Relaxed surfaces of ErCu4Al (Cmmm)

Miller indices refer to the conventional cell with roughly a = 5.0 Å, b = 8.7 Å, c = 4.1 Å. A slab's termination, or an adsorbate's site, needn't be the most stable one. Unless it was free, the lattice is the bulk crystal's, which may come from another functional.

A (131) slab (10 Al, 40 Cu and 10 Er atoms), relaxed in r2SCAN:
60
Lattice="8.6826 0 0 0.0639 9.6106 0 0 0 25.922" pbc="T T F"
Cu 8.671 0.449 7.972
Al 2.292 9.486 8.615
Cu 1.419 2.289 8.725
Cu 7.278 2.307 8.692
Al 6.489 4.697 8.663
Cu 2.354 4.685 8.826
Cu 3.027 7.031 8.78
Cu 5.71 7.026 8.773
Cu 6.592 9.509 8.809
Er 4.358 2.329 8.881
Er 8.714 7.2 8.853
Cu 8.689 4.071 9.707
Cu 4.373 8.871 9.72
Er 8.611 0.905 10.787
Cu 6.465 3.366 10.801
Cu 1.412 5.775 10.843
Cu 7.239 5.759 10.828
Cu 2.168 8.178 10.808
Cu 2.856 0.936 10.854
Cu 5.698 0.95 10.899
Al 2.11 3.339 10.857
Er 4.322 5.701 10.861
Al 6.454 8.144 10.865
Cu 4.271 2.722 11.909
Cu 8.645 7.53 11.884
Er 8.619 4.456 12.926
Cu 1.417 9.262 12.94
Cu 7.197 9.28 12.948
Cu 2.091 2.056 12.961
Al 6.432 2.056 12.961
Cu 5.731 4.443 12.974
Cu 2.828 4.461 12.982
Al 2.123 6.862 12.961
Cu 6.464 6.862 12.961
Er 4.309 9.267 12.996
Cu 8.593 1.391 14.013
Cu 4.283 6.194 14.038
Cu 7.166 3.162 15.023
Cu 6.399 0.746 15.121
Al 2.071 0.774 15.065
Cu 1.325 3.177 15.068
Er 4.253 3.207 15.135
Cu 2.077 5.545 15.114
Al 6.474 5.58 15.057
Cu 2.833 7.948 15.079
Cu 5.689 7.965 15.094
Er 8.606 8.023 15.061
Cu 4.175 0.042 16.215
Cu 8.555 4.852 16.202
Er 8.506 1.784 17.041
Cu 6.336 4.214 17.113
Er 4.214 6.523 17.069
Cu 1.218 6.693 17.142
Cu 7.218 6.698 17.149
Cu 1.891 9.038 17.095
Cu 2.762 1.824 17.197
Cu 5.586 1.806 17.23
Al 1.954 4.237 17.307
Al 6.439 9.027 17.259
Cu 4.193 3.663 17.95

A (110) slab (4 Al, 16 Cu and 4 Er atoms), relaxed in r2SCAN with the first 12 atoms held:
24
Lattice="4.1112 0 0 0 4.9758 0 0 0 31.201" pbc="T T F"
Cu 0 0.082 11.981
Cu 2.056 1.328 12.709
Al 2.056 3.816 12.709
Cu 0 2.574 13.436
Er 0 0.112 14.879
Cu 2.056 2.599 14.879
Cu 0 2.625 16.322
Al 2.056 1.383 17.05
Cu 2.056 3.871 17.05
Cu 0 0.141 17.777
Cu 2.056 0.167 19.22
Er 0 2.655 19.22
Cu 0 2.529 7.875
Al 2.056 1.235 8.333
Cu 2.056 3.68 8.495
Cu 0 0.015 8.946
Cu 2.056 0.066 10.526
Er 0 2.538 10.55
Cu 0 0.187 20.652
Cu 2.056 1.411 21.419
Al 2.056 3.926 21.375
Cu 0 2.674 22.106
Er 0 0.217 23.438
Cu 2.056 2.721 23.512

A (111) slab (5 Al, 20 Cu and 5 Er atoms), relaxed in r2SCAN with the first 11 atoms held:
30
Lattice="4.9758 0 0 -2.4322 5.9788 0 0 0 29.2128" pbc="T T F"
Er 2.544 0.325 12.618
Al -1.16 3.314 12.618
Cu 1.328 3.314 12.618
Cu 0.082 1.372 13.61
Cu 2.599 4.89 14.11
Cu 2.574 2.429 14.611
Cu 1.328 0.487 15.603
Al 3.816 0.487 15.603
Er 0.112 3.476 15.603
Cu 2.625 4.524 16.595
Cu 2.599 2.063 17.095
Cu 2.579 1.099 7.795
Cu 0.084 4.432 8.263
Cu 0.02 2.022 8.548
Cu 3.761 0.137 9.642
Al 1.254 0.152 9.608
Er 2.537 3.116 9.701
Cu 0.068 4.221 10.666
Cu 0.053 1.74 11.115
Cu 2.577 5.261 11.618
Cu 0.125 5.593 17.614
Er 0.093 0.652 18.574
Cu -1.12 3.659 18.609
Al 1.361 3.652 18.555
Cu 2.595 1.703 19.561
Cu 0.167 5.199 20.165
Cu 0.188 2.734 20.561
Er 2.673 3.951 21.325
Cu 3.947 0.816 21.445
Al 1.422 0.869 21.602

A (001) slab (4 Al, 16 Cu and 4 Er atoms), relaxed in r2SCAN with the first 12 atoms held:
24
Lattice="4.9758 0 0 2.4322 4.3409 0 0 0 29.6693" pbc="T T F"
Er 0 0 11.751
Cu 2.462 1.443 11.751
Cu 4.946 2.898 11.751
Cu 2.488 0 13.807
Cu 1.216 2.17 13.807
Al 3.704 2.17 13.807
Er 0 0 15.862
Cu 2.462 1.443 15.862
Cu 4.946 2.898 15.862
Cu 2.488 0 17.918
Cu 1.216 2.17 17.918
Al 3.704 2.17 17.918
Cu 2.494 1.461 7.667
Cu 4.914 2.88 7.667
Er 0 0 7.84
Cu 2.488 0 9.706
Cu 1.216 2.17 9.706
Al 3.704 2.17 9.73
Er 0 0 19.991
Cu 2.487 1.457 19.957
Cu 4.921 2.884 19.957
Cu 2.488 0 21.928
Cu 1.216 2.17 21.928
Al 3.704 2.17 22.074

A (131) slab (5 Al, 20 Cu and 5 Er atoms), relaxed in r2SCAN with the first 12 atoms held:
30
Lattice="6.4545 0 0 -0.6577 6.464 0 0 0 24.8641" pbc="T T F"
Cu 0.845 4.987 10.839
Cu 1.154 0.774 11.897
Cu -0.135 2.929 11.903
Er 3.092 2.929 11.903
Cu 5.03 5.085 11.909
Al 2.763 6.161 11.903
Cu 5.339 0.872 12.967
Cu 3.069 0.969 14.038
Al 0.802 2.046 14.031
Cu 4.99 3.123 14.025
Er 0.474 5.278 14.031
Cu 3.701 5.278 14.031
Al 1.499 1.502 7.601
Cu 3.846 0.48 7.69
Cu 5.688 2.498 7.695
Er 1.167 4.774 7.805
Cu 4.506 4.865 7.773
Cu 3.432 2.708 8.662
Cu 2.456 0.588 9.745
Er 5.755 0.547 9.764
Cu 1.218 2.753 9.794
Al 5.382 3.786 9.795
Cu 3.109 4.894 9.806
Cu 2.741 3.169 15.133
Er 5.042 1.033 16.016
Cu 1.726 1.095 16.096
Cu 0.471 3.314 16.133
Cu 2.34 5.407 16.128
Al 4.595 4.298 16.232
Cu 0.046 5.592 16.889

A (221) slab (12 Al, 48 Cu and 12 Er atoms), relaxed in r2SCAN:
72
Lattice="4.9758 0 0 0.1115 18.5959 0 0 0 26.7964" pbc="T T F"
Er 5.02 18.432 7.947
Cu 0.057 4.937 8.399
Al 1.276 2.775 8.498
Cu 2.619 14.384 8.455
Al 3.813 12.21 8.574
Cu 2.555 16.789 8.646
Cu 3.728 2.783 8.68
Cu 0.095 7.348 8.665
Cu 1.252 12.276 8.722
Cu 2.449 0.666 8.94
Cu 0.112 10.062 9
Er 2.541 5.553 9.586
Er 0.117 14.968 9.648
Cu 2.567 10.593 9.982
Cu 0.066 1.34 10.246
Al 3.79 8.499 10.436
Cu 0.073 3.792 10.544
Cu 1.31 8.493 10.483
Cu 2.613 13.108 10.571
Al 1.392 17.776 10.607
Cu 3.882 17.789 10.555
Cu 0.072 6.325 10.839
Cu 2.636 15.634 10.891
Er 0.126 11.348 11.436
Er 2.566 2.026 11.475
Cu 2.588 7.018 12.051
Cu 0.136 16.313 12.202
Cu 2.596 9.553 12.347
Al 3.832 4.846 12.437
Cu 1.351 4.852 12.394
Cu 0.048 0.201 12.49
Al 1.391 14.17 12.495
Cu 3.883 14.16 12.462
Cu 0.098 2.694 12.774
Cu 2.64 12.026 12.793
Er 0.119 7.702 13.346
Er 2.648 16.974 13.451
Cu 2.557 3.386 14.022
Cu 0.127 12.65 14.004
Cu 2.607 5.879 14.306
Al 1.375 10.506 14.301
Cu 3.86 10.515 14.334
Cu 1.304 1.228 14.402
Al 3.799 1.234 14.359
Cu 0.17 15.123 14.45
Cu 2.631 8.363 14.594
Cu 0.179 17.658 14.745
Er 0.089 4.054 15.322
Er 2.641 13.328 15.36
Cu 0.131 9.042 15.905
Cu 2.695 18.351 15.958
Al 1.375 6.9 16.189
Cu 3.86 6.887 16.242
Cu 0.154 11.568 16.225
Cu 2.582 2.288 16.253
Cu 1.457 16.183 16.314
Al 3.953 16.177 16.36
Cu 2.589 4.74 16.55
Cu 0.2 14.083 16.814
Er 2.65 9.708 17.148
Er 0.114 0.527 17.211
Cu 2.654 14.614 17.796
Cu 0.206 5.413 17.856
Cu 3.903 3.297 18.117
Cu 1.515 12.4 18.075
Cu 2.672 17.328 18.132
Cu 0.212 7.887 18.15
Al 3.929 12.466 18.222
Al 1.38 3.304 18.298
Cu 0.148 10.292 18.341
Cu 2.598 1.143 18.397
Er 2.723 6.243 18.85

A (201) slab (10 Al, 40 Cu and 10 Er atoms), relaxed in r2SCAN:
60
Lattice="6.4545 0 0 1.4874 12.8231 0 0 0 26.009" pbc="T T F"
Al 0.311 0.293 7.744
Cu 4.918 1.424 8.748
Cu 2.706 11.136 8.745
Cu 2.543 0.446 8.758
Cu 0.711 2.501 8.774
Cu 1.918 4.815 8.832
Cu 3.243 6.826 8.82
Cu 5.747 7.756 8.836
Cu 1.47 8.809 8.79
Er 6.075 11.153 8.806
Er 5.354 4.784 8.873
Al 2.984 2.693 9.694
Al 3.755 9.065 9.667
Cu 3.9 0.586 10.827
Cu 1.778 10.199 10.835
Cu 4.07 11.252 10.831
Er 0.669 0.592 10.882
Cu 5.193 2.745 10.862
Cu 1.034 3.791 10.869
Cu 3.321 4.865 10.887
Er 1.373 6.985 10.888
Cu 4.613 7.011 10.886
Cu 5.949 9.158 10.861
Al 5.582 4.97 11.969
Al 6.312 11.374 11.959
Cu 5.163 0.801 12.98
Er 3.276 2.918 13.005
Cu 6.504 2.918 13.005
Cu 1.39 5.035 13.029
Cu 3.656 6.121 13.044
Cu 5.907 7.211 13.033
Er 4.02 9.33 13.005
Cu 7.247 9.33 13.005
Cu 2.133 11.449 12.976
Cu 4.384 12.539 12.965
Al 0.971 0.866 14.04
Al 1.728 7.286 14.05
Cu 3.232 0.972 15.122
Cu 5.519 2.045 15.14
Cu 1.36 3.092 15.147
Er 5.884 5.245 15.127
Cu 2.092 9.502 15.148
Cu 3.427 11.648 15.123
Er 6.667 11.675 15.121
Cu 2.652 5.251 15.183
Cu 3.971 7.408 15.178
Cu 6.263 8.461 15.174
Al 3.569 3.144 16.315
Al 4.285 9.595 16.342
Er 1.199 1.052 17.136
Cu 4.635 1.022 17.177
Cu 5.842 3.336 17.235
Er 1.965 7.507 17.203
Cu 6.57 9.85 17.219
Cu 2.293 10.904 17.173
Cu 4.797 11.834 17.189
Cu 1.634 4.413 17.261
Cu 4.01 5.391 17.251
Cu 5.334 7.524 17.264
Al 6.241 5.544 18.265

A (331) slab (16 Al, 64 Cu and 16 Er atoms), relaxed in r2SCAN:
96
Lattice="9.9517 0 0 -2.4322 13.0753 0 0 0 26.1992" pbc="T T F"
Cu 2.622 12.435 7.777
Al 3.813 4.157 8.328
Al 8.791 4.184 8.314
Cu 5.091 1.966 8.44
Cu 0.133 2.047 8.516
Cu 1.263 4.237 8.47
Cu 6.231 4.197 8.476
Cu 2.624 6.338 8.501
Cu 7.587 6.345 8.504
Er 5.021 10.444 8.549
Er 0.09 10.508 8.547
Cu 2.565 8.683 9.044
Cu 7.545 8.708 9.024
Al 8.79 0.175 9.54
Cu 7.569 2.337 9.453
Cu 2.552 2.353 9.489
Al 3.775 0.222 9.648
Cu 1.285 0.174 9.659
Cu 6.307 0.192 9.67
Er 0.114 6.765 9.744
Cu 2.596 11.092 9.745
Cu 7.554 11.115 9.675
Er 5.088 6.759 9.75
Cu 2.612 4.77 10.422
Cu 7.588 4.762 10.41
Er 0.113 2.895 11.045
Er 5.107 2.891 11.025
Cu -1.084 9.42 11.034
Cu 2.628 7.223 11.086
Cu 7.611 7.232 11.076
Al 1.391 9.398 11.105
Cu 3.894 9.399 11.063
Al 6.373 9.402 11.095
Cu 0.154 11.618 11.065
Cu 5.131 11.611 11.058
Cu 2.568 0.993 11.672
Cu 7.598 0.979 11.654
Cu 7.611 3.372 12.448
Cu 3.878 5.548 12.442
Al 6.363 5.543 12.446
Cu 8.851 5.544 12.432
Er 2.662 12.086 12.417
Er 7.633 12.086 12.406
Cu 2.64 3.38 12.457
Al 1.379 5.552 12.468
Cu 0.128 7.715 12.46
Cu 5.122 7.713 12.472
Cu 0.154 10.141 13.097
Cu 5.157 10.14 13.103
Al 6.363 1.654 13.732
Cu 5.103 3.825 13.742
Cu 0.189 12.568 13.727
Cu 5.183 12.566 13.739
Al 1.38 1.663 13.753
Cu 3.865 1.658 13.758
Cu 8.843 1.662 13.767
Cu 0.132 3.834 13.751
Er 2.648 8.195 13.782
Er 7.629 8.195 13.794
Cu 0.145 6.227 14.545
Cu 5.175 6.213 14.527
Cu 0.179 8.67 15.141
Cu 5.157 8.663 15.134
Al -1.062 10.879 15.105
Cu 1.416 10.883 15.136
Al 3.92 10.883 15.094
Cu -2.3 13.049 15.123
Cu 2.682 13.058 15.113
Er 2.636 4.315 15.174
Er 7.629 4.311 15.154
Cu 6.394 10.861 15.165
Cu 0.154 2.443 15.789
Cu 5.131 2.435 15.777
Er 2.654 0.447 16.449
Er 7.629 0.441 16.455
Cu 1.435 7.014 16.529
Cu 6.458 7.032 16.54
Cu 2.715 9.189 16.454
Cu 7.708 9.166 16.525
Al 3.968 6.984 16.551
Cu 0.173 4.869 16.746
Cu 5.19 4.852 16.71
Al -1.047 7.031 16.659
Cu 2.745 11.598 17.156
Cu 7.717 11.573 17.176
Cu 0.156 0.861 17.695
Cu 5.119 0.868 17.698
Cu 1.512 3.009 17.723
Cu 6.479 2.968 17.729
Cu 7.609 5.159 17.684
Er 0.289 9.837 17.65
Er 5.221 9.773 17.652
Cu 2.652 5.239 17.759
Al 3.929 3.049 17.871
Al 8.903 3.022 17.885
Cu 2.688 7.846 18.422

A (201) slab (5 Al, 20 Cu and 5 Er atoms), relaxed in r2SCAN with the first 12 atoms held:
30
Lattice="6.4545 0 0 -0.7437 6.4116 0 0 0 24.9361" pbc="T T F"
Al 3.507 2.625 10.859
Cu 2.57 0.586 11.932
Er 5.797 0.586 11.932
Cu 1.24 2.717 11.932
Cu 5.425 3.792 11.932
Cu 3.155 4.867 11.932
Al 0.888 4.958 13.005
Cu 1.28 0.787 14.077
Cu -0.049 2.918 14.077
Er 3.178 2.918 14.077
Cu 5.076 5.049 14.077
Cu 2.806 6.124 14.077
Cu 1.903 0.098 7.724
Cu 0.682 2.471 7.74
Cu 5.833 4.509 7.724
Cu 3.335 5.45 7.74
Er 3.684 2.468 7.798
Al 6.071 0.342 8.589
Cu 3.872 0.411 9.78
Cu 1.584 1.454 9.778
Cu 5.749 2.518 9.78
Er 1.238 4.646 9.8
Cu 4.449 4.671 9.778
Al 5.507 0.844 15.232
Er 0.617 5.2 16.139
Cu 3.233 1.028 16.173
Cu 0.985 2.115 16.173
Cu 5.062 3.081 16.173
Cu 3.723 5.189 16.173
Al 2.827 3.231 17.196

A (010) slab (4 Al, 16 Cu and 4 Er atoms), relaxed in r2SCAN with the first 12 atoms held:
24
Lattice="4.1112 0 0 0 5.0313 0 0 0 31.0128" pbc="T T F"
Al 2.056 0 11.933
Er 0 2.516 11.933
Cu 0 0 13.373
Cu 2.056 1.258 14.08
Cu 2.056 3.773 14.08
Cu 0 2.516 14.787
Er 0 0 16.226
Al 2.056 2.516 16.226
Cu 0 2.516 17.666
Cu 2.056 1.258 18.373
Cu 2.056 3.773 18.373
Cu 0 0 19.08
Al 2.056 2.516 7.617
Er 0 0 7.779
Cu 0 2.516 9.084
Cu 2.056 1.246 9.771
Cu 2.056 3.786 9.771
Cu 0 0 10.529
Al 2.056 0 20.513
Er 0 2.516 20.53
Cu 0 0 22.101
Cu 2.056 1.309 22.576
Cu 2.056 3.722 22.576
Cu 0 2.516 23.184

A (132) slab (14 Al, 56 Cu and 14 Er atoms), relaxed in r2SCAN:
84
Lattice="8.6826 0 0 0.1278 12.9085 0 0 0 26.3724" pbc="T T F"
Al 2.226 12.47 7.739
Cu 6.693 12.32 7.84
Cu 0.006 0.58 8.487
Cu 5.75 10.216 8.451
Cu 3.127 10.323 8.476
Cu 3.064 3.858 8.594
Cu 5.757 3.905 8.613
Er 8.773 10.192 8.616
Er 0.067 3.644 8.686
Cu 0.084 7.107 8.678
Al 6.527 1.548 9.137
Al 6.549 7.955 9.129
Cu 2.165 1.552 9.213
Cu 2.209 8.032 9.287
Cu 1.598 5.697 9.891
Cu 7.198 5.686 9.895
Cu 4.396 2.428 10.033
Cu 4.443 8.907 10.019
Er 4.51 12.21 10.038
Cu 1.582 12.216 10.116
Cu 7.415 12.21 10.098
Er 4.381 5.776 10.189
Cu 6.598 3.432 10.834
Al 2.347 9.949 10.828
Cu 6.65 9.906 10.802
Al 2.257 3.457 10.86
Cu 0.094 4.466 11.527
Er 0.144 7.629 11.515
Er 0.067 1.233 11.586
Cu 2.942 1.182 11.609
Cu 5.871 1.184 11.592
Cu 3.015 7.689 11.645
Cu 5.933 7.669 11.579
Cu 0.16 10.847 11.608
Cu 2.261 5.397 12.386
Al 6.648 5.399 12.383
Cu 2.353 11.838 12.439
Al 6.703 11.852 12.415
Cu 1.491 3.135 13.202
Er 4.437 3.134 13.186
Cu 7.383 3.134 13.17
Cu 4.473 6.358 13.188
Cu 1.589 9.595 13.191
Er 4.501 9.589 13.186
Cu 7.413 9.582 13.181
Cu 4.529 12.82 13.185
Cu 6.649 7.339 13.933
Al 2.226 0.869 13.989
Cu 6.613 0.872 13.986
Al 2.299 7.326 13.957
Cu 5.987 11.489 14.727
Cu 0.098 1.803 14.846
Er 0.125 5.035 14.786
Cu 3.003 5.085 14.78
Cu 5.933 5.087 14.763
Cu 0.159 8.331 14.764
Cu 3.069 11.508 14.793
Er 0.176 11.548 14.858
Cu 2.276 2.837 15.539
Al 6.618 2.811 15.512
Al 6.655 9.229 15.545
Cu 2.352 9.272 15.571
Er 4.493 0.493 16.183
Cu 4.478 3.841 16.339
Cu 1.587 6.967 16.274
Er 4.492 6.967 16.334
Cu 7.421 6.961 16.256
Cu 4.559 10.271 16.353
Cu 1.677 0.583 16.477
Cu 7.277 0.571 16.481
Cu 6.793 11.145 17.086
Al 2.347 4.721 17.235
Cu 6.709 4.717 17.16
Al 2.453 11.223 17.243
Er 0.124 2.625 17.686
Cu 0.236 12.07 17.694
Cu 3.117 2.364 17.759
Cu 5.81 2.411 17.778
Er 0.23 8.985 17.757
Cu 0.185 5.688 17.885
Cu 5.875 8.854 17.896
Cu 3.252 8.961 17.921
Cu 2.309 6.857 18.532
Al 6.776 6.708 18.633

A (133) slab (18 Al, 72 Cu and 18 Er atoms), relaxed in r2SCAN:
108
Lattice="9.5197 0 0 -1.7755 15.5427 0 0 0 26.083" pbc="T T F"
Cu 8.43 0.572 7.938
Al 0.891 6.812 8.303
Al 4.724 14.613 8.25
Cu 3.034 1.844 8.393
Cu 8.599 2.967 8.373
Cu 4.222 4.29 8.384
Cu 6.896 9.595 8.385
Cu 2.998 10.738 8.41
Cu 8.069 12.024 8.398
Er 5.823 6.809 8.516
Er 0.105 14.602 8.533
Cu 8.469 5.427 8.887
Cu 2.807 13.208 8.884
Al 6.549 3.944 9.333
Cu 3.095 6.576 9.319
Cu 4.437 9.077 9.324
Al 0.898 11.723 9.329
Cu 6.917 14.188 9.347
Cu 4.547 0.067 9.423
Cu 0.632 1.431 9.354
Cu 8.459 7.852 9.398
Er 1.739 4.021 9.618
Er 5.554 11.722 9.62
Cu 4.635 2.54 10.074
Cu -0.988 10.285 10.058
Er 7.52 1.099 10.604
Er 1.866 8.87 10.624
Al 2.688 1.117 10.723
Cu 8.682 3.736 10.69
Cu 4.644 5.006 10.654
Cu 0.468 6.333 10.698
Al 6.553 8.879 10.706
Cu 3.001 11.502 10.704
Cu -1.009 12.759 10.66
Cu 4.351 14.098 10.67
Cu 4.599 7.441 11.177
Cu -1.061 15.221 11.171
Cu 4.907 0.804 11.818
Cu 6.179 3.393 11.791
Al 2.69 6.02 11.846
Er 7.423 6.014 11.836
Cu -0.752 8.571 11.819
Cu 0.521 11.173 11.805
Er 1.78 13.786 11.845
Al 6.548 13.783 11.845
Cu 0.733 2.109 11.854
Cu 4.599 9.873 11.862
Cu 0.754 4.553 12.457
Cu 4.613 12.321 12.45
Er 3.562 3.126 13.05
Al 8.313 3.122 13.036
Cu 4.873 5.752 13.024
Cu 0.727 7.002 13.041
Al 2.661 10.883 13.047
Er 7.413 10.879 13.033
Cu -0.775 13.522 13.012
Cu 4.599 14.774 13.041
Cu 2.23 0.482 13.071
Cu 6.101 8.253 13.059
Cu 6.361 1.683 13.633
Cu 0.701 9.451 13.626
Al 4.426 0.222 14.238
Er 9.194 0.219 14.238
Cu 6.375 4.131 14.221
Er 3.551 7.991 14.247
Al 8.284 7.984 14.237
Cu 0.722 11.896 14.229
Cu 0.934 2.831 14.278
Cu 2.207 5.434 14.264
Cu 4.795 10.612 14.292
Cu 6.068 13.201 14.265
Cu 6.375 6.564 14.906
Cu 0.74 14.327 14.912
Cu 2.464 1.246 15.423
Cu 7.973 2.503 15.379
Al 4.421 5.126 15.377
Cu 0.987 7.672 15.385
Cu 6.33 8.999 15.429
Cu 2.292 10.269 15.393
Al -1.233 12.888 15.36
Cu 4.848 15.45 15.413
Er -0.412 5.134 15.459
Er 3.454 12.906 15.479
Cu 2.443 3.72 16.025
Cu 6.339 11.465 16.009
Er 5.42 2.283 16.463
Er -0.285 9.983 16.465
Cu 2.515 6.153 16.685
Al 4.425 10.061 16.75
Cu 0.822 12.574 16.729
Cu 6.427 13.937 16.66
Cu 2.282 15.359 16.736
Al 0.556 2.282 16.754
Cu 6.537 4.928 16.759
Cu 7.879 7.429 16.764
Cu 8.167 0.797 17.199
Cu 2.505 8.577 17.196
Er 5.151 7.195 17.567
Er -0.426 14.946 17.55
Cu 2.905 1.981 17.685
Cu 7.976 3.267 17.673
Cu 4.078 4.41 17.698
Cu 6.753 9.715 17.699
Cu 2.375 11.038 17.71
Cu 7.94 12.16 17.69
Al 0.563 7.193 17.78
Al 4.474 14.935 17.833
Cu 2.544 13.433 18.145
